Relaxed structures from a DFT study of an O vacancy near the interface of SiO2 on 4H-SiC(11-20)

They can include metastable forms and reference structures, such as a clean host or a free molecule. Learned potentials proposed many of the starting structures, and made any amorphous part.

A periodic cell (C80H4O56Si106, charge -1, net moment 1 μB), relaxed in r2SCAN:
246
Lattice="10.6618 0 0 0 10.0772 0 0.455 0.5969 26.1351" pbc="T T T"
Si 2.798 0.155 0.622
C 2.81 2.075 0.586
C 8.127 2.073 0.616
C 6.421 9.524 0.641
Si 8.123 0.212 0.75
Si 6.369 2.736 0.746
Si 4.589 5.184 0.696
Si 9.88 5.337 0.739
C 4.569 7.077 0.655
C 10.046 7.211 0.742
Si 6.383 7.623 0.657
Si 1.002 2.629 0.771
C 0.913 4.526 0.771
C 6.338 4.59 0.769
C 1.082 9.505 0.759
Si 1.169 7.659 0.881
Si 0.124 0.161 2.228
Si 5.45 0.158 2.155
C 5.458 2.042 2.246
Si 3.702 2.671 2.175
Si 9.014 2.712 2.154
C 3.68 4.553 2.227
C 7.273 7.1 2.242
Si 3.726 7.706 2.237
Si 9.046 7.752 2.237
C 3.674 9.613 2.195
C 0.12 2.045 2.274
C 9.021 4.609 2.256
Si 1.905 5.157 2.272
Si 7.243 5.213 2.255
C 9.024 9.632 2.251
C 1.984 7.028 2.368
Si 2.804 0.163 3.742
C 2.797 2.056 3.741
C 8.132 2.081 3.745
C 6.357 9.613 3.728
Si 8.129 0.188 3.761
Si 1.016 2.674 3.791
Si 6.35 2.681 3.767
C 1.016 4.555 3.813
C 6.349 4.57 3.795
Si 4.579 5.194 3.763
Si 9.906 5.204 3.788
C 4.612 7.095 3.774
C 9.922 7.103 3.79
Si 1.039 7.711 3.817
Si 6.383 7.725 3.76
C 1.032 9.602 3.771
Si 0.135 0.162 5.306
Si 5.467 0.164 5.278
C 0.129 2.054 5.33
C 5.464 2.057 5.315
Si 3.687 2.679 5.285
Si 9.014 2.688 5.295
C 3.689 4.569 5.313
C 9.019 4.575 5.327
Si 1.914 5.197 5.328
Si 7.241 5.203 5.315
C 1.925 7.093 5.349
C 7.255 7.1 5.316
Si 3.702 7.719 5.301
Si 9.026 7.726 5.312
C 3.691 9.608 5.294
C 9.016 9.617 5.309
Si 2.802 0.163 6.832
Si 8.13 0.168 6.84
C 2.797 2.058 6.836
C 8.128 2.062 6.848
Si 6.35 2.683 6.847
Si 4.581 5.201 6.844
C 4.587 7.096 6.844
Si 6.362 7.723 6.839
C 6.353 9.612 6.835
Si 1.019 2.682 6.859
C 1.024 4.57 6.871
C 6.355 4.572 6.861
Si 9.911 5.205 6.852
C 9.917 7.101 6.858
Si 1.031 7.722 6.864
C 1.023 9.611 6.854
C 5.461 2.06 8.396
C 10.79 2.062 8.41
Si 3.683 2.681 8.372
Si 9.014 2.686 8.385
C 3.692 4.571 8.391
C 9.023 4.575 8.393
Si 1.917 5.203 8.399
Si 7.247 5.204 8.388
C 1.922 7.099 8.402
C 7.252 7.1 8.384
Si 3.698 7.72 8.372
Si 9.027 7.725 8.385
C 3.687 9.609 8.38
C 9.016 9.614 8.386
Si 5.463 10.242 8.374
Si 10.793 10.245 8.389
C 2.79 2.055 9.908
C 8.121 2.063 9.93
Si 1.015 2.687 9.95
Si 6.345 2.684 9.936
C 1.031 4.574 9.946
C 6.362 4.573 9.935
Si 4.586 5.2 9.924
Si 9.918 5.206 9.92
C 4.593 7.095 9.904
C 9.924 7.101 9.925
Si 1.034 7.726 9.931
Si 6.368 7.725 9.913
C 1.015 9.619 9.937
C 6.348 9.615 9.922
Si 2.794 10.239 9.916
Si 8.125 10.244 9.918
Si 3.669 2.677 11.437
C 7.281 7.103 11.447
Si 3.706 7.71 11.431
C 5.446 2.065 11.486
C 10.774 2.079 11.518
Si 9.004 2.689 11.464
C 3.698 4.56 11.466
C 9.036 4.578 11.459
Si 1.931 5.207 11.479
Si 7.258 5.205 11.463
C 1.931 7.102 11.466
Si 9.052 7.733 11.46
C 3.679 9.601 11.461
C 9.008 9.62 11.46
Si 5.445 10.249 11.456
Si 10.784 10.256 11.477
C 2.737 2.034 12.922
C 4.65 7.035 12.907
C 8.085 2.047 12.999
Si 6.331 2.687 13.041
C 6.38 4.57 13.024
Si 4.598 5.157 13.009
Si 9.951 5.231 12.972
C 9.955 7.113 13.008
Si 1.075 7.742 13.015
Si 6.385 7.738 12.956
C 1 9.619 13.017
C 6.306 9.629 12.993
Si 2.766 10.231 12.994
Si 8.085 10.226 12.991
Si 1.019 2.724 13.068
C 1.083 4.621 13.056
Si 3.568 2.594 14.446
Si 8.973 2.732 14.444
Si 3.859 7.679 14.405
C 9.038 4.612 14.482
Si 7.287 5.3 14.5
C 2.076 7.205 14.539
C 7.263 7.16 14.504
Si 9.022 7.702 14.531
C 3.721 9.52 14.487
C 8.989 9.558 14.474
Si 10.698 10.217 14.518
C 5.356 2.039 14.572
C 10.717 2.037 14.595
C 3.726 4.497 14.6
Si 1.993 5.325 14.606
Si 5.449 10.221 14.584
H 8.497 9.934 15.379
H 2.87 2.08 15.641
O 4.762 7.263 15.742
O 0.96 5.053 15.834
O 3.06 9.476 15.816
O 6.2 9.468 15.841
O 5.47 2.69 15.889
O 6.439 5.004 15.865
Si 10.015 5.314 15.919
O 9.703 6.925 15.857
O 0.562 9.468 15.872
O 8.439 2.345 15.964
O 0.326 2.43 16.006
Si 4.99 4.283 16.003
Si 6.299 7.82 15.977
Si 1.783 8.405 15.969
Si 9.667 2.808 16.95
O 9.592 4.43 17.223
O 4.37 4.618 17.442
O 6.953 7.49 17.426
O 1.649 7.6 17.351
O 9.645 2.071 18.348
Si 7.168 8.118 18.922
Si 4.552 4.305 19.012
Si 1.717 7.808 18.952
O 8.602 8.888 18.986
O 5.854 9.043 19.146
O 3.292 8.071 19.209
O 3.967 2.855 19.321
O 0.619 8.939 19.336
O 6.117 4.33 19.389
O 3.744 10.467 19.593
O 1.389 6.49 19.841
Si 9.307 2.134 19.927
O 3.75 5.377 19.886
Si 4.402 9.043 19.854
Si 9.833 9.229 20.013
O 7.206 7.05 20.12
O 7.759 2.47 20.184
Si 3.297 1.752 20.263
O 1.702 1.975 20.265
O 9.688 0.683 20.47
O 10.178 3.237 20.714
Si 6.863 3.706 20.691
Si 2.463 5.723 20.799
Si 0.99 2.983 21.317
O 1.772 4.396 21.381
O 7.721 4.873 21.386
O 9.752 8.43 21.399
O 4.57 8.677 21.414
Si 7.164 6.372 21.595
O 3.716 1.758 21.817
O 5.778 3.243 21.766
O 3 6.638 22.024
O 5.631 6.38 22.121
Si 4.396 7.391 22.389
Si 4.991 2.194 22.695
O 8.09 7.077 22.698
O 0.988 2.312 22.79
Si 8.993 8.404 22.829
O 5.904 0.923 23.012
O 8.032 9.658 23.122
O 4.41 7.906 23.907
Si 7.209 0.706 23.959
O 8.034 2.098 23.978
O 4.513 2.904 24.047
O 10.138 8.298 23.968
O 9.998 3.77 24.053
Si 0.807 3.138 24.178
O 2.194 4.011 24.338
Si 8.568 3.415 24.836
Si 3.607 3.668 25.129
Si 7.7 5.72 25.289
Si 3.978 8.35 25.392
Si 10.278 8.975 25.425
O 6.484 10.457 25.399
O 4.281 5.096 25.531
O 7.564 7.491 25.526
O 0.964 9.935 25.536
O 3.871 9.99 25.483
O 9.153 10.136 25.545
O 0.747 2.44 25.641
O 9.36 5.657 25.628
H 6.057 2.857 25.722
O 2.487 7.737 25.707
H 1.902 5.512 26.037

A periodic cell (C80H4O56Si106, charge +1, net moment 1 μB), relaxed in r2SCAN:
246
Lattice="10.6618 0 0 0 10.0772 0 0.455 0.5969 26.1351" pbc="T T T"
C 2.741 2.056 0.538
Si 2.781 0.131 0.62
C 8.152 2.062 0.645
Si 6.368 2.739 0.696
C 0.881 4.518 0.74
C 6.338 4.609 0.732
Si 4.56 5.187 0.702
Si 9.855 5.328 0.738
C 4.544 7.077 0.655
C 10.026 7.192 0.729
Si 6.324 7.669 0.71
C 6.389 9.549 0.654
Si 8.101 0.142 0.821
Si 0.955 2.639 0.751
C 1.062 9.497 0.761
Si 1.158 7.646 0.884
Si 0.118 0.145 2.247
Si 5.422 0.168 2.169
C 0.105 2.036 2.249
C 5.448 2.058 2.185
Si 3.665 2.667 2.163
Si 9.017 2.719 2.223
C 3.659 4.546 2.211
C 7.251 7.106 2.238
Si 3.702 7.705 2.25
C 3.655 9.615 2.193
C 9.004 4.609 2.253
Si 1.882 5.152 2.272
Si 7.229 5.221 2.273
Si 9.035 7.738 2.253
C 9.016 9.619 2.283
C 1.964 7.02 2.365
C 2.787 2.051 3.724
C 8.109 2.074 3.745
C 6.335 9.617 3.724
Si 2.788 0.158 3.755
Si 8.109 0.178 3.795
Si 1.009 2.67 3.793
Si 6.325 2.682 3.761
C 1 4.548 3.802
C 6.328 4.568 3.779
Si 4.555 5.193 3.771
Si 9.894 5.204 3.803
C 4.592 7.093 3.77
C 9.905 7.097 3.789
Si 1.023 7.705 3.829
Si 6.359 7.728 3.778
C 1.018 9.597 3.772
Si 0.119 0.158 5.321
Si 5.447 0.163 5.292
C 0.114 2.05 5.315
C 5.447 2.056 5.295
Si 3.671 2.678 5.29
Si 9 2.686 5.312
C 3.671 4.567 5.305
C 9.001 4.572 5.322
Si 1.897 5.194 5.336
Si 7.224 5.202 5.324
C 1.907 7.089 5.346
C 7.236 7.099 5.311
Si 3.683 7.716 5.314
Si 9.009 7.722 5.327
C 3.674 9.606 5.292
C 9 9.613 5.316
Si 2.785 0.161 6.843
C 2.782 2.056 6.826
C 8.111 2.059 6.843
C 4.57 7.094 6.841
C 6.336 9.611 6.832
Si 8.113 0.165 6.857
Si 1.005 2.679 6.864
Si 6.334 2.681 6.851
C 1.008 4.567 6.864
C 6.338 4.57 6.853
Si 4.563 5.2 6.853
Si 9.895 5.203 6.863
C 9.9 7.098 6.856
Si 1.014 7.719 6.875
Si 6.344 7.722 6.851
C 1.007 9.608 6.853
C 5.445 2.058 8.386
C 10.775 2.059 8.403
Si 3.668 2.68 8.377
Si 8.999 2.685 8.393
C 3.676 4.569 8.386
C 9.007 4.572 8.39
Si 1.901 5.201 8.406
Si 7.231 5.203 8.395
C 1.905 7.096 8.4
C 7.236 7.098 8.381
Si 3.681 7.719 8.382
Si 9.01 7.723 8.396
C 3.671 9.607 8.377
C 9.001 9.612 8.387
Si 5.446 10.241 8.383
Si 10.777 10.243 8.399
C 2.775 2.054 9.903
C 8.106 2.061 9.925
Si 6.331 2.683 9.939
C 1.016 4.572 9.944
C 6.346 4.571 9.932
Si 4.57 5.199 9.93
Si 9.903 5.205 9.927
C 4.577 7.093 9.903
C 9.909 7.099 9.924
Si 1.018 7.725 9.939
Si 6.352 7.723 9.921
C 1 9.617 9.935
C 6.332 9.613 9.92
Si 2.778 10.238 9.923
Si 8.11 10.242 9.927
Si 1.001 2.685 9.954
Si 3.655 2.677 11.44
C 7.266 7.101 11.446
Si 3.691 7.709 11.437
C 5.431 2.063 11.481
C 10.761 2.077 11.514
Si 8.99 2.688 11.465
C 3.683 4.559 11.465
C 9.021 4.576 11.458
Si 1.917 5.207 11.485
Si 7.244 5.204 11.469
C 1.916 7.1 11.465
Si 9.037 7.732 11.467
C 3.665 9.6 11.459
C 8.995 9.618 11.46
Si 5.429 10.248 11.461
Si 10.77 10.255 11.483
C 2.724 2.033 12.92
C 4.636 7.034 12.908
C 8.069 2.045 12.991
Si 6.317 2.686 13.041
C 6.365 4.569 13.024
Si 4.584 5.157 13.013
Si 9.938 5.23 12.976
C 9.941 7.112 13.009
Si 1.061 7.741 13.02
Si 6.371 7.737 12.96
C 0.987 9.617 13.017
C 6.293 9.627 12.992
Si 2.753 10.231 12.996
Si 8.071 10.225 12.994
Si 1.006 2.723 13.07
C 1.069 4.62 13.057
Si 3.554 2.592 14.448
Si 8.957 2.731 14.435
Si 3.848 7.679 14.409
C 9.024 4.61 14.482
Si 7.275 5.3 14.503
C 2.063 7.206 14.542
C 7.25 7.16 14.507
Si 9.009 7.701 14.537
C 3.712 9.521 14.485
C 8.975 9.556 14.475
Si 10.683 10.216 14.521
C 5.343 2.038 14.57
C 10.701 2.034 14.59
C 3.712 4.497 14.602
Si 1.978 5.325 14.612
Si 5.438 10.222 14.586
H 8.482 9.934 15.379
H 2.853 2.078 15.64
O 4.75 7.263 15.748
O 0.946 5.051 15.841
O 3.049 9.485 15.811
O 6.189 9.469 15.844
O 8.412 2.339 15.948
O 5.46 2.691 15.884
O 6.427 5.007 15.869
Si 10 5.308 15.925
O 9.688 6.92 15.863
O 0.546 9.466 15.876
O 0.305 2.426 16.003
Si 4.981 4.282 15.997
Si 6.288 7.823 15.979
Si 1.775 8.413 15.963
Si 9.638 2.798 16.933
O 9.575 4.415 17.227
O 4.369 4.605 17.45
O 6.946 7.505 17.438
O 1.672 7.616 17.356
O 9.589 2.033 18.323
Si 1.756 7.8 18.949
Si 7.187 8.159 18.911
Si 4.613 4.262 18.997
O 8.634 8.911 18.972
O 3.35 7.974 19.235
O 5.874 9.09 19.152
O 4.25 2.727 19.285
O 6.17 4.431 19.391
O 0.672 8.943 19.363
O 3.634 10.384 19.594
O 1.401 6.483 19.833
Si 4.416 9.019 19.844
Si 9.296 2.119 19.899
O 3.698 5.193 19.925
Si 9.868 9.235 19.993
Si 3.411 1.74 20.216
O 1.849 2.147 20.178
O 7.762 2.483 20.226
O 7.236 7.131 20.156
O 9.722 0.689 20.479
O 10.203 3.235 20.635
Si 6.903 3.767 20.675
Si 2.462 5.725 20.8
Si 1.02 3.045 21.214
O 7.791 4.913 21.374
O 9.761 8.421 21.383
O 4.622 8.689 21.419
O 1.679 4.489 21.489
Si 7.206 6.398 21.59
O 3.847 1.713 21.776
O 5.8 3.377 21.78
O 3.048 6.642 22.004
O 5.684 6.391 22.155
Si 4.435 7.398 22.373
O 1.027 2.329 22.698
Si 5.075 2.254 22.658
O 8.123 7.052 22.756
Si 9.035 8.38 22.811
O 6.125 1.105 23.018
O 8.076 9.624 23.161
O 4.424 7.896 23.91
Si 7.336 0.706 23.998
O 4.51 2.875 24.03
Si 0.889 3.257 23.991
O 10.04 3.869 23.98
O 10.166 8.284 23.973
O 8.372 1.99 24.115
O 2.235 4.037 24.343
Si 9.328 2.855 25.084
Si 3.647 3.647 25.122
Si 7.704 5.947 25.388
Si 3.959 8.345 25.374
Si 10.296 8.961 25.422
O 6.516 10.525 25.409
O 0.495 2.533 25.514
O 4.306 5.077 25.523
O 7.531 7.588 25.533
O 0.942 9.973 25.532
O 3.87 9.985 25.48
H 6.153 2.913 25.6
O 9.29 5.58 25.63
O 9.141 10.094 25.605
O 2.464 7.741 25.694
H 1.875 5.513 26.013

A periodic cell (C80H4O56Si106, charge +2), relaxed in r2SCAN:
246
Lattice="10.6618 0 0 0 10.0772 0 0.455 0.5969 26.1351" pbc="T T T"
C 8.079 2.102 0.511
Si 2.802 0.164 0.64
C 2.812 2.074 0.578
Si 6.351 7.564 0.629
C 6.414 9.49 0.628
Si 8.127 0.196 0.704
Si 1.001 2.644 0.744
Si 4.551 5.172 0.714
C 4.552 7.054 0.653
C 10.044 7.236 0.713
C 1.093 9.519 0.726
C 0.943 4.538 0.76
C 6.331 4.567 0.761
Si 9.936 5.364 0.77
Si 1.168 7.676 0.88
Si 6.487 2.794 1.004
Si 5.441 0.117 2.185
Si 0.135 0.168 2.219
C 5.435 2.01 2.211
C 0.12 2.053 2.244
Si 3.663 2.674 2.184
Si 9.046 2.742 2.19
C 3.685 4.546 2.232
C 9.033 4.625 2.248
C 7.265 7.104 2.196
Si 9.052 7.765 2.224
C 3.672 9.609 2.19
C 9.012 9.656 2.207
Si 1.908 5.163 2.284
Si 7.264 5.231 2.304
Si 3.716 7.699 2.254
C 1.978 7.033 2.353
C 2.791 2.054 3.73
C 8.131 2.085 3.72
C 6.36 9.609 3.717
Si 2.795 0.162 3.76
Si 8.132 0.187 3.763
Si 1.011 2.682 3.8
Si 6.361 2.689 3.815
C 1.017 4.561 3.805
C 6.35 4.57 3.789
Si 4.572 5.197 3.788
Si 9.914 5.218 3.811
C 4.609 7.094 3.767
C 9.912 7.116 3.768
Si 1.035 7.717 3.824
Si 6.375 7.722 3.768
C 1.024 9.607 3.752
Si 0.133 0.166 5.315
Si 5.46 0.157 5.296
C 0.128 2.057 5.316
C 5.455 2.053 5.3
Si 3.676 2.683 5.301
Si 9.022 2.695 5.313
C 3.687 4.571 5.31
C 9.018 4.58 5.32
Si 1.911 5.202 5.345
Si 7.245 5.208 5.342
C 1.918 7.097 5.338
C 7.251 7.101 5.297
Si 3.695 7.72 5.317
Si 9.023 7.732 5.32
C 3.686 9.609 5.286
C 9.012 9.623 5.29
Si 2.795 0.165 6.847
Si 8.126 0.17 6.848
C 2.794 2.06 6.828
C 8.124 2.065 6.833
C 4.582 7.098 6.837
C 9.911 7.106 6.845
C 1.018 9.614 6.844
C 6.35 9.613 6.825
Si 1.017 2.686 6.872
Si 6.35 2.687 6.865
C 1.022 4.573 6.866
C 6.351 4.574 6.856
Si 4.576 5.204 6.863
Si 9.91 5.21 6.87
Si 1.026 7.726 6.875
Si 6.356 7.724 6.85
C 5.457 2.061 8.386
C 10.787 2.064 8.402
Si 3.679 2.685 8.385
Si 9.013 2.69 8.396
C 3.688 4.573 8.388
C 9.019 4.577 8.388
Si 1.913 5.206 8.413
Si 7.245 5.208 8.404
C 1.916 7.102 8.396
C 7.247 7.102 8.375
Si 3.691 7.723 8.386
Si 9.022 7.729 8.395
C 3.682 9.611 8.374
C 9.012 9.617 8.376
Si 5.457 10.244 8.386
Si 10.789 10.248 8.399
C 2.786 2.057 9.904
C 8.118 2.065 9.922
Si 6.343 2.687 9.946
C 1.027 4.576 9.944
C 6.357 4.575 9.933
Si 4.582 5.203 9.937
Si 9.914 5.21 9.932
C 4.587 7.097 9.901
C 9.918 7.104 9.919
Si 1.028 7.73 9.941
Si 6.362 7.727 9.923
C 1.01 9.621 9.931
C 6.343 9.617 9.917
Si 2.788 10.242 9.927
Si 8.12 10.247 9.926
Si 1.012 2.689 9.96
Si 3.666 2.68 11.445
C 7.275 7.104 11.444
Si 3.699 7.713 11.439
C 5.442 2.067 11.482
C 10.771 2.081 11.514
Si 9.001 2.692 11.469
C 3.693 4.562 11.466
C 9.031 4.58 11.458
Si 1.927 5.21 11.489
Si 7.254 5.208 11.474
C 1.924 7.104 11.463
Si 9.046 7.736 11.468
C 3.675 9.603 11.458
C 9.004 9.622 11.456
Si 5.439 10.252 11.465
Si 10.779 10.258 11.485
C 2.734 2.036 12.921
C 4.644 7.036 12.906
C 8.08 2.048 12.993
Si 6.327 2.689 13.047
C 6.374 4.572 13.025
Si 4.593 5.16 13.018
Si 9.947 5.233 12.981
C 9.948 7.115 13.008
Si 1.067 7.745 13.022
Si 6.378 7.74 12.962
C 0.995 9.621 13.016
C 6.301 9.63 12.993
Si 2.761 10.234 13
Si 8.079 10.228 12.995
Si 1.016 2.726 13.073
C 1.077 4.623 13.058
Si 8.968 2.732 14.443
Si 3.851 7.68 14.408
Si 3.562 2.594 14.452
C 9.033 4.612 14.486
Si 7.283 5.301 14.507
C 2.068 7.207 14.541
C 7.256 7.16 14.508
Si 9.016 7.704 14.539
C 3.718 9.523 14.489
C 8.982 9.559 14.474
Si 10.691 10.219 14.523
C 5.352 2.04 14.576
C 10.713 2.037 14.594
C 3.72 4.499 14.605
Si 1.986 5.327 14.615
Si 5.444 10.223 14.591
H 8.488 9.938 15.377
H 2.858 2.076 15.641
O 4.751 7.258 15.744
O 0.954 5.055 15.842
O 3.055 9.481 15.815
O 6.194 9.465 15.846
O 5.464 2.693 15.892
O 6.433 5.008 15.873
Si 10.009 5.313 15.928
O 9.695 6.924 15.865
O 0.553 9.467 15.877
O 8.43 2.339 15.959
O 0.323 2.43 16.004
Si 4.986 4.285 16.003
Si 6.286 7.818 15.976
Si 1.779 8.411 15.967
Si 9.66 2.803 16.939
O 9.586 4.42 17.231
O 6.922 7.487 17.442
O 1.666 7.614 17.361
O 4.37 4.614 17.453
O 9.629 2.048 18.337
Si 7.161 8.153 18.904
Si 4.562 4.301 19.011
Si 1.736 7.83 18.951
O 8.61 8.894 18.957
O 3.318 8.064 19.234
O 5.863 9.102 19.152
O 4.112 2.8 19.337
O 0.645 8.974 19.342
O 6.117 4.418 19.436
O 3.702 10.446 19.766
Si 9.284 2.12 19.901
O 3.689 5.293 19.918
O 1.383 6.534 19.87
Si 4.423 9.039 19.874
Si 9.84 9.239 19.968
O 1.737 2.085 20.231
O 7.737 2.472 20.188
O 7.192 7.128 20.161
Si 3.319 1.801 20.289
O 9.663 0.677 20.485
O 10.139 3.229 20.705
Si 6.894 3.746 20.678
Si 2.428 5.732 20.814
Si 0.959 3.026 21.283
O 7.782 4.899 21.378
O 9.734 8.403 21.352
O 4.655 8.626 21.426
O 1.67 4.463 21.459
Si 7.182 6.382 21.581
O 5.867 3.305 21.842
O 3.69 1.922 21.875
O 3.024 6.617 22.05
O 5.673 6.325 22.189
Si 4.43 7.348 22.375
Si 5.01 2.274 22.694
O 0.961 2.3 22.755
O 8.087 7.058 22.756
Si 9.016 8.376 22.775
O 5.879 0.931 22.973
O 8.056 9.662 23.095
Si 7.245 0.758 23.789
O 4.453 7.896 23.91
O 10.138 8.303 23.944
O 7.981 2.178 23.957
O 10.029 3.818 24.003
Si 0.843 3.139 24.119
O 4.678 2.866 24.173
O 2.26 3.963 24.296
Si 8.622 3.474 24.745
Si 3.64 3.652 25.124
H 5.397 10.403 25.271
Si 7.802 5.697 25.397
O 7.452 7.346 25.449
Si 3.976 8.295 25.373
Si 10.297 8.998 25.379
O 6.426 10.548 25.357
O 4.308 5.09 25.523
O 0.95 9.99 25.515
O 4.007 9.998 25.497
O 9.119 10.137 25.481
O 0.719 2.491 25.61
O 9.414 5.642 25.651
O 2.466 7.785 25.674
H 1.922 5.529 26.021

A periodic cell (C80H4O56Si106, charge +2), relaxed in r2SCAN:
246
Lattice="10.6618 0 0 0 10.0772 0 0.455 0.5969 26.1351" pbc="T T T"
C 2.75 2.049 0.538
Si 2.798 0.12 0.619
C 8.158 2.057 0.621
C 6.399 9.556 0.64
Si 0.963 2.636 0.731
C 0.885 4.513 0.718
C 6.328 4.585 0.696
Si 4.539 5.193 0.712
Si 9.861 5.33 0.722
C 4.546 7.072 0.658
C 10.032 7.192 0.711
Si 6.318 7.666 0.675
Si 8.116 0.121 0.82
C 1.076 9.494 0.757
Si 6.506 2.8 0.908
Si 1.167 7.642 0.875
C 5.443 2.034 2.149
Si 0.133 0.135 2.244
Si 5.437 0.132 2.171
C 0.114 2.029 2.233
Si 3.648 2.668 2.159
Si 9.047 2.727 2.25
C 3.663 4.541 2.216
C 9.013 4.61 2.247
C 7.251 7.105 2.208
Si 9.048 7.731 2.242
C 3.668 9.611 2.192
Si 1.882 5.15 2.267
Si 7.244 5.225 2.286
Si 3.707 7.699 2.253
C 9.028 9.614 2.28
C 1.969 7.017 2.357
C 2.795 2.046 3.717
C 8.119 2.069 3.741
C 6.346 9.611 3.721
Si 2.797 0.152 3.758
Si 8.122 0.167 3.798
Si 1.017 2.668 3.793
Si 6.349 2.687 3.791
C 1.005 4.545 3.793
C 6.333 4.565 3.771
Si 4.554 5.192 3.779
Si 9.904 5.206 3.808
C 4.598 7.088 3.768
C 9.91 7.096 3.78
Si 1.03 7.702 3.828
Si 6.363 7.72 3.776
C 1.028 9.594 3.767
Si 0.129 0.154 5.323
Si 5.453 0.152 5.296
C 0.123 2.046 5.308
C 5.45 2.049 5.285
Si 3.672 2.677 5.293
Si 9.013 2.685 5.322
C 3.678 4.563 5.304
C 9.008 4.569 5.317
Si 1.903 5.193 5.338
Si 7.233 5.203 5.332
C 1.913 7.086 5.341
C 7.243 7.096 5.302
Si 3.689 7.713 5.318
Si 9.017 7.72 5.328
C 3.682 9.603 5.289
C 9.009 9.611 5.312
Si 2.791 0.158 6.847
C 2.789 2.053 6.821
C 8.118 2.057 6.838
C 6.344 4.568 6.848
C 4.576 7.092 6.838
C 1.015 9.606 6.849
C 6.344 9.609 6.827
Si 8.121 0.162 6.86
Si 1.012 2.678 6.867
Si 6.344 2.682 6.856
C 1.014 4.565 6.86
Si 4.569 5.199 6.859
Si 9.902 5.203 6.868
C 9.906 7.096 6.85
Si 1.021 7.718 6.877
Si 6.349 7.72 6.853
C 5.451 2.057 8.379
C 10.782 2.059 8.397
Si 3.674 2.68 8.38
Si 9.008 2.685 8.396
C 3.682 4.568 8.384
C 9.013 4.572 8.386
Si 1.908 5.201 8.41
Si 7.239 5.203 8.399
C 1.911 7.096 8.397
C 7.242 7.097 8.376
Si 3.686 7.718 8.386
Si 9.017 7.723 8.398
C 3.678 9.607 8.374
C 9.008 9.611 8.383
Si 5.452 10.239 8.385
Si 10.784 10.242 8.401
C 2.782 2.054 9.899
C 8.113 2.061 9.92
Si 6.338 2.684 9.94
C 1.022 4.573 9.941
C 6.352 4.572 9.929
Si 4.577 5.2 9.934
Si 9.91 5.206 9.93
C 4.583 7.093 9.901
C 9.915 7.1 9.921
Si 1.024 7.726 9.941
Si 6.357 7.724 9.922
C 1.007 9.617 9.932
C 6.339 9.614 9.915
Si 2.784 10.239 9.925
Si 8.116 10.243 9.929
Si 1.008 2.686 9.955
Si 3.662 2.679 11.441
C 7.272 7.103 11.443
Si 3.696 7.711 11.439
C 5.437 2.065 11.475
C 10.767 2.079 11.508
Si 8.997 2.69 11.464
C 3.689 4.561 11.464
C 9.027 4.578 11.455
Si 1.923 5.209 11.487
Si 7.25 5.206 11.471
C 1.922 7.102 11.463
Si 9.043 7.734 11.468
C 3.671 9.601 11.455
C 9.001 9.62 11.456
Si 5.435 10.25 11.461
Si 10.776 10.256 11.483
C 2.73 2.037 12.917
C 4.642 7.036 12.907
C 8.074 2.047 12.983
Si 6.323 2.69 13.039
C 6.371 4.573 13.023
Si 4.59 5.16 13.017
Si 9.944 5.234 12.977
C 9.947 7.115 13.008
Si 1.067 7.744 13.022
Si 6.376 7.74 12.961
C 0.993 9.62 13.014
C 6.299 9.63 12.987
Si 2.758 10.234 12.995
Si 8.076 10.227 12.993
Si 1.013 2.727 13.067
C 1.075 4.623 13.056
Si 3.559 2.596 14.448
Si 8.962 2.735 14.426
Si 3.853 7.684 14.411
C 9.029 4.614 14.48
Si 7.279 5.304 14.507
C 2.068 7.211 14.544
C 7.255 7.164 14.508
Si 9.015 7.705 14.538
C 3.717 9.526 14.481
C 8.98 9.56 14.472
Si 10.688 10.22 14.519
C 5.348 2.043 14.565
C 10.706 2.037 14.581
C 3.717 4.501 14.606
Si 1.984 5.33 14.617
Si 5.442 10.229 14.581
H 8.488 9.94 15.376
H 2.857 2.077 15.637
O 4.756 7.272 15.749
O 0.951 5.057 15.843
O 3.056 9.493 15.806
O 6.195 9.482 15.837
O 8.415 2.34 15.935
O 5.469 2.692 15.88
O 6.43 5.013 15.873
Si 10.005 5.312 15.926
O 9.693 6.924 15.863
O 0.552 9.472 15.874
O 0.311 2.434 15.99
Si 4.988 4.281 16.003
Si 6.292 7.837 15.977
Si 1.782 8.422 15.965
Si 9.643 2.8 16.917
O 9.576 4.414 17.224
O 6.949 7.541 17.441
O 1.691 7.638 17.366
O 4.38 4.589 17.462
O 9.594 2.02 18.299
Si 7.192 8.223 18.899
Si 4.624 4.288 19.015
Si 1.771 7.858 18.955
O 8.642 8.97 18.961
O 5.88 9.157 19.148
O 3.364 8.046 19.245
O 0.685 9.01 19.345
O 4.356 2.739 19.352
O 6.165 4.532 19.434
O 3.65 10.434 19.762
Si 9.295 2.156 19.868
O 3.645 5.179 19.921
O 1.407 6.559 19.864
Si 4.443 9.062 19.878
Si 9.881 9.295 19.974
O 7.239 7.201 20.149
O 1.908 2.257 20.171
O 7.766 2.541 20.189
Si 3.456 1.824 20.298
O 9.722 0.741 20.486
O 10.209 3.287 20.574
Si 6.94 3.834 20.672
Si 2.447 5.762 20.814
Si 1.01 3.107 21.183
O 7.858 4.975 21.345
O 9.788 8.479 21.368
O 4.686 8.682 21.437
O 1.627 4.558 21.531
Si 7.238 6.447 21.564
O 5.897 3.441 21.839
O 3.844 1.892 21.883
O 3.081 6.649 22.017
O 5.724 6.381 22.156
Si 4.477 7.389 22.373
O 0.994 2.339 22.65
Si 5.149 2.334 22.708
O 8.138 7.115 22.735
Si 9.063 8.425 22.789
O 6.152 1.123 23.003
O 8.112 9.666 23.192
Si 0.922 3.262 23.942
O 4.464 7.879 23.92
Si 7.364 0.759 23.989
O 10.091 3.923 23.972
O 10.189 8.3 23.959
O 8.397 2.051 24.104
H 7.255 5.276 24.145
O 4.742 2.924 24.172
O 2.313 3.958 24.296
Si 9.379 2.895 25.057
Si 3.692 3.64 25.136
O 6.546 0.607 25.441
Si 7.708 5.93 25.369
Si 3.967 8.335 25.364
Si 10.318 8.971 25.403
O 0.497 2.541 25.487
O 4.28 5.101 25.54
O 7.491 7.552 25.495
O 0.962 9.983 25.527
O 3.899 9.977 25.482
O 9.277 5.563 25.634
O 9.162 10.109 25.597
O 2.47 7.74 25.683
H 1.88 5.509 25.99
